Relaxed structures from a DFT study of one Ir atom on free-standing pristine hexagonal bilayer SiO2

They can include metastable forms and reference structures, such as a clean host or a free molecule. Learned potentials proposed many of the starting structures, and made any amorphous part.

A slab (IrO56Si28, net moment 1 μB), relaxed in r2SCAN+rVV10:
85
Lattice="13.1546 4.5569 0 -10.5236 9.1137 0 0 0 18" pbc="T T F"
O -1.319 2.279 6.055
O 1.313 2.278 6.069
O 3.944 2.281 6.066
O -5.262 4.558 6.064
O 0 4.556 6.065
O 5.263 4.557 6.065
O 10.522 4.558 6.07
O -6.582 6.835 6.066
O -3.951 6.839 6.063
O -1.32 6.832 6.063
O 1.311 6.837 6.064
O 3.943 6.833 6.065
O 6.573 6.839 6.065
O 9.204 6.834 6.067
O -7.894 9.115 6.056
O -2.629 9.114 6.063
O 2.631 9.113 6.066
O -3.949 11.39 6.064
O -1.318 11.395 6.065
O 1.313 11.391 6.055
O 3.944 11.393 6.069
Si 2.63 1.517 6.6
Si -0.005 3.037 6.599
Si 5.261 3.038 6.602
Si -5.264 6.077 6.601
Si -0.003 6.075 6.6
Si 5.26 6.076 6.602
Si 10.523 6.078 6.6
Si -7.895 7.598 6.6
Si -2.633 7.595 6.6
Si 2.628 7.594 6.602
Si 7.89 7.597 6.602
Si -2.632 10.633 6.6
Si 2.626 10.633 6.6
Si 0.001 12.151 6.599
O 2.634 1.506 8.212
O -0.017 3.032 8.211
O 5.263 3.038 8.213
O -5.264 6.078 8.212
O -0.004 6.075 8.212
O 5.26 6.076 8.214
O 10.531 6.087 8.212
O -7.894 7.611 8.212
O -2.633 7.595 8.211
O 2.627 7.592 8.213
O 7.889 7.598 8.213
O -2.631 10.632 8.212
O 2.615 10.636 8.212
O 0.011 12.143 8.211
Si 2.633 1.523 9.822
Si -0.003 3.039 9.822
Si 5.266 3.037 9.825
Si -5.263 6.081 9.824
Si -0.006 6.075 9.823
Si 5.26 6.076 9.826
Si 10.516 6.078 9.822
Si -7.894 7.595 9.822
Si -2.633 7.595 9.823
Si 2.625 7.59 9.825
Si 7.888 7.601 9.825
Si -2.63 10.63 9.824
Si 2.629 10.628 9.822
Si -0.003 12.151 9.822
O 1.385 2.403 10.343
O 10.377 4.557 10.343
O 4.016 11.268 10.344
O -1.264 2.182 10.369
O 4.004 2.183 10.355
O 6.632 2.367 10.357
O -0.118 4.556 10.354
O 5.164 4.556 10.358
O -3.897 6.749 10.357
O 1.361 6.742 10.358
O 6.624 6.753 10.358
O -6.523 6.937 10.355
O -1.268 6.924 10.357
O 3.991 6.919 10.358
O 9.259 6.935 10.355
O -8.006 9.116 10.369
O -2.734 9.113 10.357
O 2.516 9.111 10.355
O 7.785 9.12 10.358
O -1.258 11.292 10.354
O 1.37 11.488 10.369
Ir 13.15 4.557 11.945

A slab (IrO56Si28, net moment 1 μB), relaxed in r2SCAN+rVV10:
85
Lattice="13.1546 4.5569 0 -10.5236 9.1137 0 0 0 18" pbc="T T F"
O 1.294 2.254 5.745
O 3.924 2.286 5.747
O 5.267 4.548 5.745
O 10.531 4.549 5.733
O 0.006 4.55 5.743
O -6.598 6.812 5.747
O -3.967 6.843 5.746
O -1.337 6.813 5.745
O 1.294 6.844 5.744
O 3.925 6.811 5.744
O 6.556 6.843 5.744
O 9.186 6.812 5.745
O -7.887 9.106 5.747
O -2.625 9.107 5.744
O 2.638 9.105 5.742
O 7.899 9.106 5.745
O -3.968 11.369 5.745
O -1.337 11.4 5.744
O 3.926 11.401 5.745
O -1.337 2.288 5.751
O 1.295 11.367 5.751
Si 2.618 1.51 6.285
Si -0.01 3.032 6.282
Si 5.248 3.03 6.283
Si -5.273 6.068 6.283
Si -0.012 6.069 6.281
Si 5.249 6.067 6.281
Si 10.51 6.066 6.276
Si -7.904 7.587 6.285
Si -2.643 7.588 6.282
Si 2.619 7.587 6.281
Si 7.879 7.587 6.281
Si -2.644 10.625 6.281
Si 2.622 10.623 6.282
Si -0.013 12.146 6.275
O 2.616 1.511 7.896
O -0.008 3.036 7.893
O 5.25 3.03 7.894
O 10.504 6.047 7.89
O -5.271 6.065 7.894
O -0.013 6.068 7.892
O 5.25 6.067 7.893
O -7.904 7.586 7.896
O -2.643 7.591 7.893
O 2.62 7.587 7.892
O 7.882 7.586 7.893
O -2.641 10.627 7.893
O 2.624 10.62 7.892
O -0.019 12.164 7.89
Si 2.617 1.509 9.509
Si -0.005 3.037 9.504
Si 5.247 3.03 9.506
Si -5.271 6.067 9.507
Si -0.012 6.071 9.505
Si 5.248 6.066 9.505
Si 10.51 6.083 9.497
Si -7.903 7.587 9.509
Si -2.642 7.59 9.505
Si 2.619 7.585 9.504
Si 7.876 7.586 9.504
Si -2.648 10.627 9.504
Si 2.629 10.618 9.504
Si -0.012 12.128 9.497
O 1.268 2.213 10.04
O -1.367 2.345 10.025
O 3.897 2.332 10.04
O -5.195 4.547 10.039
O 5.322 4.548 10.039
O 10.623 4.549 10.045
O 0.059 4.554 10.041
O 9.151 6.749 10.035
O -6.622 6.764 10.04
O -1.362 6.771 10.039
O 3.897 6.761 10.038
O -3.992 6.891 10.04
O 1.267 6.891 10.038
O 6.525 6.892 10.039
O -7.831 9.105 10.041
O -2.568 9.11 10.039
O 2.694 9.102 10.04
O -3.997 11.322 10.04
O 1.266 11.311 10.025
O 3.903 11.44 10.04
O -1.371 11.461 10.035
Ir 11.787 4.549 12.267

A slab (IrO56Si28, net moment 1 μB), relaxed in r2SCAN+rVV10:
85
Lattice="13.1546 4.5569 0 -10.5236 9.1137 0 0 0 18" pbc="T T F"
O 1.334 2.267 5.746
O 3.965 2.255 5.746
O 0.006 4.539 5.734
O 5.27 4.54 5.746
O 10.532 4.538 5.744
O -6.56 6.824 5.749
O -3.929 6.811 5.746
O 1.334 6.812 5.746
O 3.965 6.823 5.746
O 6.596 6.812 5.748
O 9.227 6.825 5.746
O -7.885 9.096 5.747
O -2.624 9.097 5.744
O 2.639 9.095 5.746
O 7.9 9.096 5.749
O -3.928 11.381 5.745
O -1.297 11.368 5.746
O 1.334 11.379 5.746
O 3.964 11.369 5.747
O -1.297 2.253 5.752
O -1.298 6.825 5.752
Si 2.647 1.501 6.283
Si 0.016 3.023 6.277
Si 5.277 3.021 6.283
Si -5.248 6.058 6.287
Si 0.015 6.056 6.277
Si 5.278 6.058 6.284
Si 10.536 6.056 6.283
Si -7.879 7.577 6.285
Si -2.62 7.579 6.283
Si 2.647 7.577 6.282
Si 7.908 7.578 6.286
Si -2.617 10.615 6.282
Si 2.646 10.614 6.284
Si 0.015 12.133 6.283
O 2.644 1.503 7.894
O 0.022 3.042 7.891
O 5.276 3.021 7.894
O 0.021 6.038 7.891
O -5.248 6.06 7.897
O 5.276 6.058 7.895
O 10.534 6.052 7.894
O -7.881 7.58 7.896
O -2.621 7.582 7.894
O 2.644 7.575 7.894
O 7.909 7.577 7.897
O -2.617 10.615 7.894
O 2.645 10.611 7.895
O 0.015 12.134 7.894
Si 2.65 1.502 9.506
Si 0.016 3.006 9.499
Si 5.278 3.022 9.506
Si -5.25 6.059 9.511
Si 0.015 6.074 9.498
Si 5.279 6.058 9.507
Si 10.531 6.051 9.506
Si -7.881 7.578 9.508
Si -2.627 7.584 9.506
Si 2.65 7.575 9.506
Si 7.909 7.579 9.51
Si -2.617 10.617 9.506
Si 2.644 10.612 9.507
Si 0.015 12.131 9.506
O -1.261 2.186 10.026
O 4.001 2.196 10.04
O 1.375 2.339 10.036
O 6.629 2.327 10.04
O -0.097 4.54 10.047
O 5.205 4.54 10.041
O 10.467 4.534 10.042
O 1.373 6.741 10.036
O -3.901 6.762 10.041
O 6.629 6.756 10.042
O -6.53 6.881 10.042
O -1.264 6.892 10.027
O 3.999 6.879 10.041
O 9.257 6.875 10.041
O -7.957 9.098 10.041
O -2.692 9.1 10.042
O 2.571 9.092 10.04
O 7.834 9.097 10.042
O -1.265 11.311 10.04
O 3.994 11.312 10.041
O 1.364 11.431 10.04
Ir -1.27 4.542 12.266

A slab (IrO56Si28, net moment 3 μB), relaxed in r2SCAN+rVV10:
85
Lattice="13.1546 4.5569 0 -10.5236 9.1137 0 0 0 18" pbc="T T F"
O 3.959 2.208 6.837
O 1.333 2.351 6.846
O -0.07 4.586 6.836
O 10.512 4.563 6.841
O 1.339 6.792 6.835
O 3.984 6.848 6.849
O -1.305 6.91 6.848
O -7.979 9.108 6.84
O 2.6 9.085 6.836
O -1.283 11.377 6.836
O 1.346 11.404 6.844
O -1.292 2.262 6.857
O 6.6 2.323 6.855
O 5.207 4.532 6.857
O -3.932 6.806 6.875
O 6.611 6.779 6.874
O -6.557 6.883 6.86
O 9.235 6.873 6.859
O -2.681 9.14 6.857
O 7.843 9.113 6.883
O 3.972 11.324 6.858
Si 2.604 1.514 7.371
Si 5.244 3.011 7.386
Si -0.004 3.072 7.384
Si 5.271 6.049 7.395
Si -5.27 6.082 7.408
Si -0.013 6.103 7.377
Si 10.537 6.079 7.383
Si -7.907 7.593 7.383
Si -2.642 7.622 7.396
Si 2.642 7.568 7.377
Si 7.899 7.589 7.407
Si 2.634 10.599 7.384
Si -2.618 10.66 7.386
Si 0.025 12.156 7.371
O 2.607 1.511 8.984
O 5.22 2.981 8.998
O 0 3.123 8.993
O 5.283 6.025 9.007
O -5.283 6.085 9.021
O -0.024 6.133 8.988
O 10.517 6.075 8.997
O 2.652 7.538 8.988
O -7.889 7.597 8.997
O -2.653 7.647 9.007
O 7.911 7.585 9.021
O 2.628 10.549 8.993
O -2.592 10.69 8.998
O 0.022 12.159 8.985
Si 2.53 1.535 10.583
Si 5.22 2.953 10.609
Si 0 3.139 10.6
Si 5.266 6.004 10.618
Si -5.273 6.107 10.632
Si -0.025 6.141 10.6
Si 10.601 6.111 10.595
Si 2.654 7.53 10.6
Si -7.972 7.56 10.595
Si 7.901 7.563 10.632
Si -2.637 7.667 10.618
Si 2.628 10.532 10.6
Si -2.593 10.718 10.609
Si 0.098 12.135 10.584
Ir -0.001 0 11.075
O 3.965 2.061 11.127
O 5.185 4.477 11.143
O 10.937 4.565 11.132
O 9.199 6.715 11.145
O 1.316 6.833 11.144
O -6.569 6.958 11.145
O -8.31 9.106 11.132
O 7.89 9.114 11.147
O -2.56 9.194 11.144
O -1.336 11.609 11.127
O 6.576 2.28 11.15
O -1.371 2.483 11.165
O 1.406 2.542 11.153
O -0.058 4.642 11.152
O 3.951 6.758 11.151
O 6.588 6.774 11.153
O -3.957 6.894 11.153
O -1.32 6.917 11.151
O 2.683 9.029 11.152
O 1.224 11.131 11.153
O 4.002 11.185 11.164

A slab (IrO56Si28, net moment 3 μB), relaxed in r2SCAN+rVV10:
85
Lattice="13.1546 4.5569 0 -10.5236 9.1137 0 0 0 18" pbc="T T F"
O -7.708 9.095 6.727
O 4.035 11.245 6.725
O 1.311 2.256 6.804
O 6.535 2.276 6.812
O 5.174 4.583 6.817
O -6.57 6.816 6.826
O 9.211 6.833 6.845
O 1.303 6.859 6.806
O 3.963 6.929 6.813
O 1.306 11.41 6.805
O -1.317 2.292 6.859
O 0.027 4.558 6.864
O 10.511 4.56 6.861
O -3.943 6.821 6.856
O -1.318 6.836 6.855
O 6.585 6.807 6.862
O -2.648 9.118 6.856
O 7.892 9.1 6.854
O -1.341 11.402 6.866
O 3.895 2.305 7.207
O 2.551 9.157 7.204
Si 2.563 1.43 7.383
Si 0.011 3.032 7.386
Si 5.284 3.093 7.427
Si -5.27 6.068 7.389
Si 0.004 6.085 7.385
Si 5.235 6.101 7.382
Si 10.525 6.081 7.391
Si -7.902 7.591 7.357
Si -2.639 7.594 7.39
Si 2.613 7.564 7.426
Si 7.895 7.586 7.39
Si -2.668 10.64 7.385
Si 2.651 10.747 7.382
Si -0.013 12.155 7.386
O 2.231 1.181 8.999
O 0.054 3.037 9
O 5.543 3.237 9
O -5.242 6.053 9.003
O 0.015 6.098 9
O 5.214 6.096 9.001
O 10.518 6.088 9
O 2.62 7.272 9
O -7.666 7.45 9.005
O -2.625 7.604 9.001
O 7.897 7.573 9.001
Ir -9.657 8.616 8.996
O -2.689 10.645 9
O 2.705 11.159 9
O 0.004 12.11 9
Si 2.562 1.429 10.616
Si 0.012 3.032 10.614
Si 5.283 3.092 10.573
Si -5.265 6.065 10.617
Si 0.006 6.085 10.616
Si 5.235 6.1 10.619
Si 10.526 6.08 10.609
Si -2.637 7.594 10.612
Si 2.615 7.563 10.574
Si 7.896 7.584 10.612
Si -2.667 10.64 10.615
Si 2.652 10.747 10.616
Si -0.012 12.155 10.613
Si -7.894 7.587 10.651
O 3.895 2.303 10.793
O 2.556 9.157 10.796
O -1.317 2.295 11.141
O 0.03 4.558 11.136
O 10.516 4.56 11.14
O -3.94 6.821 11.149
O -1.316 6.835 11.147
O 6.584 6.807 11.14
O -2.646 9.118 11.146
O -1.342 11.404 11.135
O 1.311 2.254 11.195
O 6.534 2.274 11.188
O 5.174 4.582 11.183
O -6.566 6.811 11.186
O 9.21 6.828 11.157
O 1.304 6.861 11.195
O 3.963 6.927 11.188
O 7.897 9.098 11.15
O 1.305 11.408 11.194
O -7.71 9.094 11.273
O 4.033 11.251 11.275

A slab (IrO56Si28, net moment 3 μB), relaxed in r2SCAN+rVV10:
85
Lattice="13.1546 4.5569 0 -10.5236 9.1137 0 0 0 18" pbc="T T F"
O -1.29 2.317 6.785
O 3.963 2.278 6.839
O 6.577 2.281 6.849
O 10.474 4.541 6.797
O -5.263 4.556 6.784
O -0.007 4.579 6.844
O 5.265 4.558 6.849
O 6.662 6.768 6.811
O -4.03 6.899 6.811
O -7.847 9.129 6.796
O -2.641 9.113 6.849
O 2.632 9.093 6.844
O 1.266 11.326 6.85
O -1.333 11.39 6.839
O 3.92 11.352 6.785
O 1.364 2.347 6.85
O -1.359 6.825 6.866
O 1.316 6.834 6.855
O 3.992 6.851 6.866
O -6.672 6.824 7.31
O 9.302 6.848 7.315
Si 2.644 1.531 7.383
Si 5.266 3.041 7.388
Si 0.024 3.061 7.382
Si -5.251 6.047 7.438
Si 10.679 6.005 7.429
Si -0.016 6.093 7.389
Si 5.309 6.074 7.385
Si -2.679 7.597 7.385
Si 2.646 7.579 7.389
Si 7.88 7.624 7.439
Si -8.049 7.665 7.429
Si -2.638 10.63 7.388
Si 2.605 10.611 7.382
Si -0.016 12.14 7.383
Ir -0.002 0 9
O 2.702 1.532 9
O 5.267 3.047 9
O -0.004 3.111 9
O 11.155 5.726 9
O -4.937 5.878 9
O -0.015 6.106 9
O 5.327 6.075 9
O -2.697 7.595 9
O 2.645 7.565 9
O 7.563 7.795 9
O -8.523 7.942 9
O -2.639 10.625 9
O 2.632 10.56 9
O -0.074 12.139 9
Si 2.644 1.531 10.618
Si 5.266 3.041 10.612
Si 0.024 3.061 10.618
Si -5.251 6.047 10.562
Si 10.678 6.005 10.571
Si -0.016 6.093 10.611
Si 5.309 6.074 10.615
Si -2.68 7.597 10.615
Si 2.646 7.579 10.611
Si 7.88 7.624 10.561
Si -8.049 7.665 10.572
Si -2.638 10.63 10.612
Si 2.605 10.611 10.618
Si -0.016 12.14 10.618
O -6.673 6.822 10.69
O 9.301 6.846 10.685
O -1.361 6.822 11.134
O 1.315 6.836 11.146
O 3.99 6.849 11.135
O -1.291 2.319 11.215
O 1.362 2.345 11.15
O 3.961 2.28 11.162
O 6.575 2.277 11.151
O 10.475 4.541 11.204
O -5.261 4.557 11.216
O -0.004 4.579 11.156
O 5.268 4.558 11.152
O 6.661 6.77 11.189
O -4.031 6.901 11.188
O -7.845 9.129 11.204
O -2.638 9.113 11.151
O 2.635 9.093 11.157
O 1.264 11.324 11.15
O -1.335 11.393 11.162
O 3.919 11.354 11.216

A slab (IrO56Si28, net moment 3 μB), relaxed in r2SCAN+rVV10:
85
Lattice="13.1546 4.5569 0 -10.5236 9.1137 0 0 0 18" pbc="T T F"
Ir -0.455 0.755 6.763
O 1.2 2.096 6.839
O 10.71 4.553 6.833
O 3.853 2.387 6.906
O -5.11 4.507 6.915
O 0.295 4.544 6.945
O 5.371 4.541 6.901
O 9.095 6.587 6.937
O -6.615 6.699 6.901
O -1.352 6.682 6.916
O 3.88 6.718 6.909
O -3.982 6.902 6.904
O 6.501 6.931 6.915
O 1.253 6.98 6.919
O -7.749 9.093 6.9
O -2.491 9.092 6.903
O 2.781 9.116 6.903
O -4.02 11.262 6.898
O 1.263 11.276 6.9
O -1.38 11.507 6.904
O 3.896 11.502 6.891
O -1.698 2.966 6.989
Si 2.622 1.492 7.438
Si 5.251 3.023 7.43
Si -5.236 6.032 7.434
Si 5.254 6.06 7.441
Si 7.9 7.54 7.448
Si -7.866 7.567 7.433
Si -2.605 7.562 7.433
Si 2.642 7.601 7.445
Si -2.633 10.615 7.427
Si 2.648 10.63 7.437
Si 0.008 12.138 7.434
Si -0.098 3.053 7.479
Si 0.042 6.056 7.452
Si 10.579 6.168 7.473
O 2.588 1.531 9.04
O 5.255 3.016 9.04
O -5.252 6.052 9.046
O -7.874 7.573 9.041
O -2.615 7.582 9.045
O -2.63 10.624 9.037
O 2.643 10.633 9.044
O -0.007 12.184 9.037
O 0.043 3.09 9.081
O 0.016 6.073 9.066
O 5.252 6.052 9.052
O 10.462 6.072 9.077
O 2.647 7.606 9.056
O 7.89 7.574 9.062
Si -2.63 10.625 10.649
Si 2.615 1.515 10.658
Si 0.003 3.047 10.688
Si 5.258 3.025 10.653
Si -5.255 6.062 10.657
Si 0.01 6.074 10.677
Si 5.259 6.063 10.664
Si 10.516 6.078 10.683
Si -7.884 7.585 10.653
Si -2.623 7.585 10.657
Si 2.638 7.597 10.668
Si 7.891 7.581 10.673
Si 2.637 10.634 10.657
Si 0.001 12.162 10.654
O 1.29 2.235 11.222
O -1.341 2.324 11.201
O 3.92 2.3 11.18
O -5.23 4.546 11.203
O 5.295 4.541 11.194
O 0.05 4.563 11.238
O 10.569 4.556 11.213
O -6.587 6.797 11.191
O -1.328 6.8 11.206
O 3.929 6.795 11.203
O 9.183 6.797 11.236
O -3.959 6.858 11.189
O 1.302 6.879 11.207
O 6.554 6.853 11.204
O -7.849 9.107 11.176
O -2.588 9.108 11.187
O 2.68 9.118 11.2
O -3.968 11.346 11.185
O -1.334 11.426 11.176
O 1.295 11.356 11.176
O 3.933 11.426 11.192

A slab (IrO56Si28, net moment 3 μB), relaxed in r2SCAN+rVV10:
85
Lattice="13.1546 4.5569 0 -10.5236 9.1137 0 0 0 18" pbc="T T F"
O -1.33 2.225 6.728
O -7.936 9.08 6.732
O 3.931 2.264 6.771
O -0.021 4.537 6.767
O 5.259 4.531 6.84
O 10.492 4.522 6.814
O -6.609 6.814 6.824
O -3.973 6.812 6.831
O -1.337 6.807 6.84
O 1.298 6.8 6.837
O 3.938 6.801 6.842
O 6.569 6.812 6.838
O 9.198 6.818 6.826
O -2.652 9.083 6.828
O 2.61 9.07 6.831
O 7.869 9.095 6.832
O -3.969 11.36 6.839
O -1.339 11.359 6.822
O 1.289 11.353 6.82
O 3.915 11.352 6.816
O 1.301 2.26 6.918
Si 2.642 1.468 7.327
Si -0.057 3.023 7.324
Si 10.522 6.048 7.327
Si -7.932 7.583 7.328
Si 5.234 3.007 7.364
Si -0.02 6.036 7.362
Si 5.256 6.047 7.378
Si -5.293 6.059 7.363
Si -2.654 7.566 7.368
Si 2.616 7.552 7.374
Si 7.884 7.576 7.366
Si -2.653 10.601 7.365
Si 2.604 10.591 7.356
Si -0.023 12.119 7.352
O 2.799 1.311 8.917
O -0.272 3.081 8.914
O 10.55 6.047 8.948
O -7.955 7.607 8.948
O 5.217 2.999 8.978
O -0.019 6.02 8.976
O -5.31 6.071 8.975
O 5.275 6.055 8.989
O -2.666 7.569 8.98
O 2.621 7.553 8.985
O 7.904 7.585 8.978
O -2.636 10.601 8.976
O 2.598 10.592 8.97
O -0.015 12.125 8.967
O 1.911 3.325 10.332
Si 2.563 1.795 10.442
Si 0.26 3.119 10.44
Si 5.236 2.991 10.594
Si -0.035 6.026 10.593
Si 5.275 6.04 10.6
Si 10.55 6.046 10.551
Si -5.309 6.09 10.584
Si 2.618 7.534 10.596
Si -7.964 7.598 10.551
Si -2.656 7.573 10.59
Si 7.91 7.594 10.587
Si -2.646 10.606 10.586
Si 2.597 10.58 10.577
Si -0.02 12.123 10.574
O -1.136 2.039 11.117
O 4.013 2.075 11.135
O 6.62 2.343 11.117
O -0.228 4.511 11.133
O 5.16 4.518 11.126
O 10.404 4.537 11.107
O -3.94 6.748 11.125
O 1.345 6.69 11.122
O 6.666 6.704 11.119
O -1.289 6.9 11.116
O 4.004 6.893 11.128
O -6.567 6.991 11.091
O 9.337 6.975 11.086
O -8.203 9.147 11.119
O -2.738 9.091 11.128
O 2.504 9.065 11.12
O 7.742 9.118 11.115
O -1.28 11.286 11.121
O 3.964 11.268 11.11
O 1.349 11.456 11.12
Ir 0.53 0.925 11.272

A slab (IrO56Si28, net moment 1 μB), relaxed in r2SCAN+rVV10:
85
Lattice="13.1546 4.5569 0 -10.5236 9.1137 0 0 0 18" pbc="T T F"
O 3.93 2.301 6.839
O 0.016 4.554 6.836
O -6.597 6.81 6.836
O 9.182 6.811 6.839
O 2.65 9.104 6.838
O -1.336 11.409 6.835
O -1.343 2.305 6.873
O 1.298 2.256 6.853
O -5.244 4.556 6.859
O 5.287 4.553 6.859
O 10.537 4.553 6.853
O -1.337 6.809 6.853
O 3.923 6.803 6.859
O -3.968 6.855 6.853
O 1.292 6.852 6.858
O 6.553 6.859 6.859
O -7.864 9.112 6.873
O -2.612 9.109 6.853
O -3.965 11.365 6.858
O 1.29 11.355 6.874
O 3.927 11.407 6.854
Si 2.629 1.523 7.388
Si -0.005 3.039 7.386
Si 5.255 3.033 7.391
Si -5.272 6.077 7.388
Si -0.011 6.068 7.388
Si 5.254 6.072 7.395
Si 10.506 6.073 7.388
Si -7.898 7.586 7.387
Si -2.639 7.591 7.389
Si 2.621 7.59 7.391
Si 7.885 7.593 7.391
Si -2.634 10.629 7.388
Si 2.627 10.62 7.388
Si -0.014 12.147 7.387
O 2.667 1.567 9.001
O 5.252 3.029 9.003
O 0.014 3.089 9
O -5.278 6.085 9.001
O -0.016 6.059 9.001
O 5.254 6.072 9.006
O 10.451 6.084 9.001
O -7.864 7.545 9
O -2.639 7.591 9
O 2.619 7.596 9.004
O 7.891 7.592 9.004
O -2.623 10.629 9
O 2.645 10.563 9.001
O -0.07 12.138 9
Ir 13.146 4.558 9.597
Si 2.627 1.535 10.611
Si 0.007 3.038 10.61
Si 5.263 3.029 10.615
Si -5.274 6.085 10.613
Si -0.018 6.063 10.613
Si 5.254 6.072 10.617
Si 10.498 6.066 10.611
Si -7.905 7.577 10.61
Si -2.639 7.591 10.611
Si 2.614 7.586 10.615
Si 7.886 7.601 10.615
Si -2.626 10.625 10.612
Si 2.637 10.615 10.611
Si -0.018 12.158 10.609
O -1.245 2.135 11.119
O 6.644 2.38 11.141
O 5.143 4.55 11.146
O -3.896 6.733 11.145
O 1.361 6.714 11.141
O 6.628 6.737 11.146
O -1.267 6.932 11.145
O 3.991 6.929 11.146
O -8.06 9.113 11.119
O -2.754 9.109 11.145
O 7.756 9.122 11.141
O 1.389 11.524 11.119
O 4.017 2.151 11.158
O 1.407 2.443 11.165
O -0.158 4.548 11.157
O 10.324 4.554 11.164
O -6.516 6.963 11.157
O 9.269 6.961 11.158
O 2.477 9.104 11.159
O 4.032 11.223 11.164
O -1.244 11.262 11.158

A slab (IrO56Si28, net moment 1 μB), relaxed in r2SCAN+rVV10:
85
Lattice="13.1546 4.5569 0 -10.5236 9.1137 0 0 0 18" pbc="T T F"
O -1.333 2.281 6.85
O 1.316 2.301 6.844
O 10.48 4.561 6.849
O -6.571 6.849 6.833
O 9.196 6.849 6.834
O 1.305 11.393 6.839
O 3.941 2.265 6.854
O 6.573 2.292 6.854
O -0.025 4.557 6.854
O 5.234 4.556 6.853
O -3.944 6.819 6.854
O 1.312 6.823 6.853
O 3.94 6.849 6.853
O 6.569 6.824 6.854
O -1.316 6.851 6.853
O -7.904 9.11 6.85
O -2.656 9.115 6.852
O 2.604 9.115 6.854
O 7.865 9.114 6.856
O -1.319 11.381 6.856
O 3.956 11.365 6.852
Si 2.617 1.517 7.386
Si -0.014 3.036 7.386
Si 5.25 3.038 7.39
Si -5.271 6.077 7.388
Si -0.01 6.076 7.39
Si 5.248 6.075 7.39
Si 10.501 6.082 7.387
Si -7.892 7.589 7.388
Si -2.639 7.596 7.39
Si 2.619 7.596 7.39
Si 7.879 7.594 7.388
Si -2.642 10.633 7.39
Si 2.621 10.636 7.384
Si -0.009 12.155 7.384
O 2.627 1.52 9.002
O -0.014 3.045 9.002
O 5.25 3.037 9.002
O -5.272 6.082 9.001
O -0.01 6.074 9.002
O 5.244 6.073 9.001
O 10.446 6.115 9
O -7.834 7.556 9
O -2.637 7.599 9.001
O 2.618 7.598 9.002
O 7.882 7.59 9
O -2.641 10.632 9.002
O 2.62 10.628 9.001
O -0.014 12.15 9.001
Ir 2.606 13.66 9.003
Si 2.618 1.517 10.618
Si -0.013 3.036 10.617
Si 5.25 3.038 10.613
Si -5.271 6.077 10.613
Si -0.01 6.076 10.614
Si 5.248 6.075 10.613
Si 10.502 6.081 10.613
Si -7.892 7.59 10.613
Si -2.639 7.596 10.613
Si 2.619 7.595 10.613
Si 7.88 7.594 10.613
Si -2.642 10.633 10.613
Si 2.621 10.636 10.618
Si -0.008 12.154 10.617
O 3.941 2.267 11.148
O 6.573 2.29 11.149
O -0.024 4.556 11.149
O -3.945 6.821 11.148
O 3.94 6.847 11.15
O 6.568 6.826 11.148
O 2.605 9.115 11.148
O 7.868 9.114 11.145
O -1.319 11.381 11.147
O 3.956 11.365 11.15
O -1.333 2.281 11.152
O 1.317 2.302 11.161
O 5.236 4.556 11.15
O 10.483 4.561 11.152
O -6.573 6.847 11.167
O -1.317 6.849 11.15
O 1.311 6.823 11.15
O 9.196 6.848 11.166
O -7.901 9.11 11.152
O -2.655 9.114 11.151
O 1.305 11.393 11.163

A slab (IrO56Si28, net moment 3 μB), relaxed in r2SCAN+rVV10:
85
Lattice="13.1546 4.5569 0 -10.5236 9.1137 0 0 0 18" pbc="T T F"
Ir 0.541 0.922 6.725
O -1.127 2.041 6.886
O 4.004 2.088 6.86
O 6.614 2.341 6.881
O -0.239 4.514 6.868
O 5.164 4.522 6.871
O 10.417 4.538 6.889
O 1.35 6.682 6.877
O 6.671 6.706 6.879
O -3.936 6.751 6.873
O -1.283 6.91 6.885
O 4.009 6.897 6.872
O -6.565 6.985 6.907
O 9.343 6.973 6.913
O -8.2 9.138 6.873
O -2.736 9.095 6.869
O 2.499 9.061 6.878
O 7.753 9.118 6.883
O -1.285 11.296 6.876
O 3.965 11.258 6.888
O 1.348 11.451 6.879
Si 5.233 2.995 7.402
Si -0.034 6.028 7.407
Si 5.279 6.043 7.399
Si 10.557 6.046 7.45
Si -5.304 6.09 7.413
Si 2.619 7.532 7.404
Si -7.964 7.592 7.443
Si -2.653 7.578 7.408
Si 7.917 7.594 7.412
Si -2.647 10.61 7.411
Si 2.597 10.575 7.421
Si -0.018 12.124 7.424
Si 2.556 1.805 7.555
Si 0.251 3.122 7.561
O 1.901 3.333 7.671
O 5.213 3.004 9.019
O -0.016 6.02 9.024
O -5.304 6.071 9.022
O 5.279 6.056 9.01
O -7.956 7.602 9.047
O -2.666 7.575 9.019
O 2.621 7.55 9.014
O 7.909 7.584 9.02
O -2.635 10.603 9.021
O 2.598 10.587 9.028
O -0.016 12.127 9.031
O 2.798 1.315 9.077
O -0.279 3.081 9.088
O 10.554 6.044 9.053
Si 5.232 3.009 10.632
Si -0.019 6.037 10.638
Si 5.259 6.048 10.621
Si -5.29 6.06 10.635
Si -2.653 7.569 10.63
Si 2.617 7.551 10.625
Si 7.887 7.576 10.633
Si -2.653 10.603 10.632
Si 2.604 10.589 10.642
Si -0.023 12.118 10.646
Si 2.64 1.469 10.668
Si -0.059 3.024 10.677
Si 10.524 6.046 10.673
Si -7.932 7.581 10.666
O 1.302 2.263 11.079
O 3.931 2.262 11.226
O -0.027 4.537 11.234
O 5.257 4.532 11.158
O 10.494 4.52 11.187
O -6.607 6.816 11.171
O -3.97 6.812 11.168
O -1.333 6.813 11.158
O 1.302 6.795 11.164
O 3.941 6.805 11.157
O 6.573 6.811 11.161
O 9.201 6.818 11.173
O -2.655 9.086 11.171
O 2.607 9.069 11.168
O 7.871 9.096 11.166
O 3.916 11.349 11.181
O -3.97 11.363 11.156
O -1.339 11.36 11.176
O 1.289 11.352 11.177
O -1.329 2.222 11.275
O -7.939 9.079 11.261
